Relaxed surfaces of CaCuBi (P63/mmc)

Miller indices refer to the conventional cell with roughly a = 4.6 Å, c = 8.3 Å. A slab's termination, or an adsorbate's site, needn't be the most stable one. Unless it was free, the lattice is the bulk crystal's, which may come from another functional.

A (10-14) slab (24 Bi, 24 Ca and 24 Cu atoms), relaxed in r2SCAN+rVV10 with the first 28 atoms held:
72
Lattice="9.0755 0 0 0 17.7283 0 0 0 25.9228" pbc="T T F"
Ca 0 1.895 11.144
Ca 4.538 1.895 11.144
Ca 0 10.759 11.144
Ca 4.538 10.759 11.144
Bi 0 5.166 11.75
Bi 4.538 5.166 11.75
Cu 0 14.03 11.75
Cu 4.538 14.03 11.75
Cu 2.269 4.004 12.356
Cu 6.807 4.004 12.356
Bi 2.269 12.869 12.356
Bi 6.807 12.869 12.356
Ca 2.269 7.275 12.961
Ca 6.807 7.275 12.961
Ca 2.269 16.139 12.961
Ca 6.807 16.139 12.961
Bi 2.269 1.681 13.567
Bi 6.807 1.681 13.567
Cu 2.269 10.546 13.567
Cu 6.807 10.546 13.567
Cu 0 0.52 14.173
Cu 4.538 0.52 14.173
Bi 0 9.384 14.173
Bi 4.538 9.384 14.173
Ca 0 3.791 14.779
Ca 4.538 3.791 14.779
Ca 0 12.655 14.779
Ca 4.538 12.655 14.779
Ca 0 0.452 7.831
Ca 0 9.303 7.807
Bi 0 12.329 8.125
Bi 4.538 12.192 8.201
Bi 2.412 2.301 8.452
Bi 6.663 2.301 8.452
Cu 0 3.313 8.75
Cu 2.249 11.121 8.897
Cu 6.826 11.121 8.897
Cu 4.538 3.727 9.143
Ca 2.376 14.165 9.349
Ca 6.699 14.165 9.349
Ca 2.174 5.428 9.474
Ca 6.901 5.428 9.474
Bi 2.311 8.61 9.805
Bi 6.764 8.61 9.805
Cu 2.266 17.721 9.957
Cu 6.809 17.721 9.957
Bi 0 16.354 10.388
Bi 4.538 16.425 10.451
Cu 4.538 7.501 10.576
Cu 0 7.558 10.563
Cu 4.538 7.049 15.347
Cu 0 6.992 15.36
Bi 0 15.924 15.535
Bi 4.538 15.854 15.472
Cu 2.266 14.557 15.966
Cu 6.809 14.557 15.966
Bi 2.311 5.939 16.117
Bi 6.764 5.939 16.117
Ca 2.174 9.122 16.448
Ca 6.901 9.122 16.448
Ca 2.376 0.385 16.573
Ca 6.699 0.385 16.573
Cu 4.538 10.823 16.78
Cu 2.249 3.429 17.026
Cu 6.826 3.429 17.026
Cu 0 11.237 17.173
Bi 2.412 12.249 17.471
Bi 6.663 12.249 17.471
Bi 4.538 2.358 17.721
Bi 0 2.221 17.797
Ca 0 5.247 18.116
Ca 0 14.098 18.092

A (11-25) slab (16 Bi, 16 Ca and 16 Cu atoms), relaxed in r2SCAN+rVV10 with the first 18 atoms held:
48
Lattice="7.8596 0 0 3.9298 13.9962 0 0 0 25.3187" pbc="T T F"
Bi 2.62 3.601 10.832
Cu 5.24 3.601 10.832
Ca 3.93 6.64 11.164
Bi 5.24 9.68 11.497
Cu 10.479 9.68 11.497
Ca 3.93 12.719 11.829
Cu 1.31 1.762 12.161
Bi 6.55 1.762 12.161
Ca 7.86 4.801 12.493
Cu 6.55 7.841 12.825
Bi 9.17 7.841 12.825
Ca 7.86 10.88 13.158
Bi 6.55 13.919 13.49
Cu 9.17 13.919 13.49
Ca 3.93 2.962 13.822
Cu 2.62 6.002 14.154
Bi 5.24 6.002 14.154
Ca 3.93 9.041 14.487
Bi 5.366 1.4 7.417
Cu 2.924 0.817 7.703
Bi 2.558 7.323 7.903
Ca 4.052 4.216 7.991
Cu 5.01 7.12 8.547
Ca 3.755 10.28 8.652
Bi 5.111 13.219 8.687
Cu 10.35 13.452 8.851
Ca 7.846 2.26 9.157
Bi 6.705 5.432 9.484
Cu 9.336 5.533 9.487
Ca 7.952 8.432 9.838
Bi 9.107 11.523 10.19
Cu 6.485 11.572 10.171
Ca 3.932 0.551 10.357
Cu 5.361 12.04 14.919
Bi 10.575 12.162 14.938
Ca 7.784 1.277 15.107
Cu 6.399 4.095 15.526
Bi 9.038 4.218 15.619
Ca 7.963 7.27 15.773
Cu 9.37 10.124 16.128
Ca 7.991 13.457 16.293
Bi 6.762 10.336 16.44
Cu 2.857 2.444 16.456
Ca 3.841 5.325 16.994
Cu 5.09 8.367 16.962
Bi 5.319 2.317 17.161
Ca 3.975 11.061 17.622
Bi 2.602 8.27 17.723
